Relaxed point defects in ScLuCu2O4 (P-3m1)

Each is one defect in a periodic cell, named by the atoms that it adds and removes. Nearby atoms may have rearranged, and its site needn't be the most stable one. Unless it was free, the lattice is the bulk crystal's, which may come from another functional.

One interstitial O atom (Cu6Lu3O13Sc3, net moment 2 μB), relaxed in r2SCAN with the lattice free:
25
Lattice="-4.9894 -2.8806 0 4.9894 -2.8806 0 0 0 11.2915" pbc="T T T"
Sc -1.663 -2.882 0.139
Sc 1.663 -2.882 0.139
O 0 -3.935 0.971
O -1.583 -0.915 0.971
O 1.583 -0.915 0.971
Cu 0 -4.069 2.781
Cu -1.467 -0.848 2.781
Cu 1.466 -0.848 2.781
O 0 -4.005 4.598
O -1.522 -0.88 4.598
O 1.522 -0.88 4.598
Lu -1.663 -2.882 5.446
Lu 1.663 -2.882 5.446
Lu 0 -0.001 6.064
O 0 -2.115 6.699
O -3.159 -1.825 6.699
O 3.158 -1.825 6.699
Cu 0 -1.995 8.526
Cu -3.263 -1.885 8.526
Cu 3.263 -1.885 8.526
O 0 -0.001 8.523
O 0 -2.052 10.353
O -3.214 -1.856 10.353
O 3.213 -1.856 10.353
Sc 0 -0.001 11.023
